Relaxed crystal structures

Sr3Cu2Ge3 (Cmcm), relaxed in r2SCAN:
{"group": "Cmcm", "cell": {"a": 4.243, "b": 11.557, "c": 16.06}, "sites": [["Sr", "4c", 0, 0.0532, 0.25], ["Sr", "8f", 0, 0.3484, 0.0945], ["Cu", "8f", 0, 0.3623, 0.6195], ["Ge", "4c", 0, 0.7616, 0.25], ["Ge", "8f", 0, 0.0738, 0.0551]]}

Ba3Ca2Ge3 (Cmcm), relaxed in r2SCAN:
{"group": "Cmcm", "cell": {"a": 5.012, "b": 12.875, "c": 16.833}, "sites": [["Ba", "4c", 0, 0.1297, 0.25], ["Ba", "8f", 0, 0.4313, 0.1155], ["Ca", "8f", 0, 0.2791, 0.5811], ["Ge", "4c", 0, 0.8052, 0.25], ["Ge", "8f", 0, 0.0915, 0.0373]]}

CsPt4Ge3 (Cmcm), relaxed in r2SCAN:
{"group": "Cmcm", "cell": {"a": 4.172, "b": 17.474, "c": 10.925}, "sites": [["Cs", "4c", 0, 0.7246, 0.25], ["Pt", "8f", 0, 0.0101, 0.126], ["Pt", "8f", 0, 0.3947, 0.1237], ["Ge", "4c", 0, 0.5163, 0.25], ["Ge", "8f", 0, 0.8811, 0.0149]]}

Cs2Pt3Ge3 (Cmcm), relaxed in r2SCAN:
{"group": "Cmcm", "cell": {"a": 4.317, "b": 14.945, "c": 13.512}, "sites": [["Cs", "8f", 0, 0.4511, 0.1186], ["Pt", "4c", 0, 0.2119, 0.25], ["Pt", "8f", 0, 0.7382, 0.0737], ["Ge", "4c", 0, 0.7933, 0.25], ["Ge", "8f", 0, 0.1564, 0.0749]]}

K2Pt3Ge3 (Cmcm), relaxed in r2SCAN:
{"group": "Cmcm", "cell": {"a": 4.29, "b": 13.615, "c": 13.074}, "sites": [["K", "8f", 0, 0.4525, 0.1163], ["Pt", "4c", 0, 0.2207, 0.25], ["Pt", "8f", 0, 0.7376, 0.0771], ["Ge", "4c", 0, 0.8131, 0.25], ["Ge", "8f", 0, 0.1465, 0.0743]]}

K2Ir3Ge3 (Cmcm), relaxed in r2SCAN:
{"group": "Cmcm", "cell": {"a": 4.09, "b": 14.211, "c": 12.537}, "sites": [["K", "8f", 0, 0.4568, 0.1147], ["Ir", "4c", 0, 0.2307, 0.25], ["Ir", "8f", 0, 0.742, 0.0804], ["Ge", "4c", 0, 0.8239, 0.25], ["Ge", "8f", 0, 0.1497, 0.0756]]}

K2Ir2PtGe3 (Cmcm), relaxed in r2SCAN:
{"group": "Cmcm", "cell": {"a": 4.048, "b": 14.502, "c": 12.477}, "sites": [["K", "8f", 0, 0.4584, 0.1151], ["Pt", "4c", 0, 0.2285, 0.25], ["Ir", "8f", 0, 0.7413, 0.0817], ["Ge", "4c", 0, 0.8258, 0.25], ["Ge", "8f", 0, 0.1477, 0.0698]]}

K2Ir3Ge2As (Cmcm), relaxed in r2SCAN:
{"group": "Cmcm", "cell": {"a": 4.044, "b": 14.33, "c": 12.484}, "sites": [["K", "8f", 0, 0.456, 0.1146], ["Ir", "4c", 0, 0.235, 0.25], ["Ir", "8f", 0, 0.7445, 0.0814], ["As", "4c", 0, 0.8265, 0.25], ["Ge", "8f", 0, 0.1485, 0.0766]]}

Cs2Ir2PtGe3 (Cmcm), relaxed in r2SCAN:
{"group": "Cmcm", "cell": {"a": 4.051, "b": 16.32, "c": 12.788}, "sites": [["Cs", "8f", 0, 0.4511, 0.1155], ["Pt", "4c", 0, 0.227, 0.25], ["Ir", "8f", 0, 0.7421, 0.0809], ["Ge", "4c", 0, 0.812, 0.25], ["Ge", "8f", 0, 0.1592, 0.0696]]}

Cs2Ir2PtGe3 (Cmcm), relaxed in PBEsol:
{"group": "Cmcm", "cell": {"a": 3.994, "b": 16.023, "c": 12.667}, "sites": [["Cs", "8f", 0, 0.4531, 0.1163], ["Pt", "4c", 0, 0.226, 0.25], ["Ir", "8f", 0, 0.7422, 0.0808], ["Ge", "4c", 0, 0.8148, 0.25], ["Ge", "8f", 0, 0.1556, 0.0691]]}

Cs2Rh2PtGe3 (Cmcm), relaxed in PBEsol:
{"group": "Cmcm", "cell": {"a": 3.992, "b": 15.906, "c": 12.728}, "sites": [["Cs", "8f", 0, 0.4542, 0.1169], ["Pt", "4c", 0, 0.2245, 0.25], ["Rh", "8f", 0, 0.7421, 0.081], ["Ge", "4c", 0, 0.8129, 0.25], ["Ge", "8f", 0, 0.1573, 0.0692]]}

Rb2Ir2PtGe3 (Cmcm), relaxed in r2SCAN:
{"group": "Cmcm", "cell": {"a": 4.068, "b": 15.175, "c": 12.578}, "sites": [["Rb", "8f", 0, 0.4585, 0.1171], ["Pt", "4c", 0, 0.2273, 0.25], ["Ir", "8f", 0, 0.741, 0.0814], ["Ge", "4c", 0, 0.8193, 0.25], ["Ge", "8f", 0, 0.1525, 0.0691]]}

Rb2Ir3Ge2As (Cmcm), relaxed in r2SCAN:
{"group": "Cmcm", "cell": {"a": 4.061, "b": 15.027, "c": 12.57}, "sites": [["Rb", "8f", 0, 0.456, 0.1163], ["Ir", "4c", 0, 0.2338, 0.25], ["Ir", "8f", 0, 0.744, 0.0811], ["As", "4c", 0, 0.82, 0.25], ["Ge", "8f", 0, 0.1533, 0.0759]]}

Rb2Ir2PtGe3 (P-42m), relaxed in r2SCAN:
{"group": "P-42m", "cell": {"a": 5.774, "c": 26.119}, "sites": [["Ir", "1a", 0, 0, 0], ["Ir", "1d", 0.5, 0.5, 0], ["Pt", "2e", 0.5, 0, 0], ["Ge", "4n", 0.2501, 0.2501, 0.0535], ["Rb", "4n", 0.2479, 0.2479, 0.8626], ["Ge", "4n", 0.2557, 0.2557, 0.221], ["Pt", "2g", 0, 0, 0.273], ["Ir", "2h", 0.5, 0.5, 0.2733], ["Ir", "4m", 0, 0.5, 0.2731], ["Ge", "4n", 0.2554, 0.2554, 0.6741], ["Rb", "4n", 0.2474, 0.2474, 0.397]]}

Rb2Ir2PtGe3 (Pmmn), relaxed in r2SCAN:
{"group": "Pmmn", "origin": 2, "cell": {"a": 4.122, "b": 12.353, "c": 8.273}, "sites": [["Pt", "2a", 0.25, 0.25, 0.9773], ["Ge", "2b", 0.25, 0.75, 0.8577], ["Ir", "4e", 0.25, 0.9179, 0.011], ["Ge", "4e", 0.25, 0.0748, 0.8263], ["Rb", "4e", 0.25, 0.1005, 0.3786]]}
